Relaxed structures from a DFT study of the Pt vacancy on Si-terminated I4/mmm Pt2Si(001)

They can include metastable forms and reference structures, such as a clean host or a free molecule. Learned potentials proposed many of the starting structures, and made any amorphous part.

A slab (Pt47Si32), relaxed in r2SCAN with the first 32 atoms held:
79
Lattice="7.8876 -7.8876 0 7.8876 7.8876 0 0 0 24" pbc="T T F"
Si 5.916 -5.916 6.5
Si 1.972 -1.972 6.5
Si 5.916 -1.972 6.5
Si 9.86 -1.972 6.5
Si 1.972 1.972 6.5
Si 5.916 1.972 6.5
Si 9.86 1.972 6.5
Si 5.916 5.916 6.5
Pt 7.888 -5.916 7.99
Pt 5.916 -3.944 7.99
Pt 9.86 -3.944 7.99
Pt 3.944 -1.972 7.99
Pt 7.888 -1.972 7.99
Pt 11.831 -1.972 7.99
Pt 1.972 0 7.99
Pt 5.916 0 7.99
Pt 9.86 0 7.99
Pt 13.803 0 7.99
Pt 3.944 1.972 7.99
Pt 7.888 1.972 7.99
Pt 11.831 1.972 7.99
Pt 5.916 3.944 7.99
Pt 9.86 3.944 7.99
Pt 7.888 5.916 7.99
Si 3.944 -3.944 9.48
Si 7.888 -3.944 9.48
Si 0 0 9.48
Si 3.944 0 9.48
Si 7.888 0 9.48
Si 11.831 0 9.48
Si 3.944 3.944 9.48
Si 7.888 3.944 9.48
Pt 7.888 -5.916 11.013
Pt 5.915 -3.939 10.974
Pt 9.861 -3.938 10.974
Pt 3.944 -1.972 10.981
Pt 7.888 -1.967 10.978
Pt 11.831 -1.972 10.981
Pt 1.973 -0.005 10.973
Pt 5.914 0.005 10.99
Pt 9.861 0.005 10.99
Pt 13.802 -0.005 10.973
Pt 3.94 1.972 10.997
Pt 7.887 1.972 10.989
Pt 11.835 1.972 10.997
Pt 5.914 3.939 10.99
Pt 9.861 3.939 10.99
Pt 7.888 5.911 10.978
Si 5.953 -5.915 12.491
Si 9.822 -5.915 12.491
Si 5.929 -1.965 12.473
Si 9.846 -1.964 12.474
Si 5.939 1.972 12.49
Si 9.836 1.972 12.49
Si 5.929 5.908 12.474
Si 9.846 5.908 12.473
Pt 5.892 -3.977 13.903
Pt 9.883 -3.976 13.904
Pt 3.944 -1.972 13.948
Pt 11.831 -1.972 13.948
Pt 1.996 0.032 13.902
Pt 13.779 0.032 13.902
Pt 7.887 -2.062 13.982
Pt 5.928 -0.022 13.986
Pt 9.847 -0.022 13.986
Pt 3.977 1.972 13.968
Pt 7.887 1.972 14.032
Pt 11.798 1.972 13.968
Pt 5.928 3.966 13.987
Pt 9.847 3.966 13.987
Pt 7.887 6.005 13.982
Si 7.887 -7.177 14.8
Si 7.887 -4.658 14.801
Si 3.965 -3.935 15.332
Si 11.81 -3.935 15.333
Si 7.887 -0.093 15.337
Si 3.923 -0.009 15.332
Si 11.852 -0.009 15.332
Si 7.887 4.036 15.338
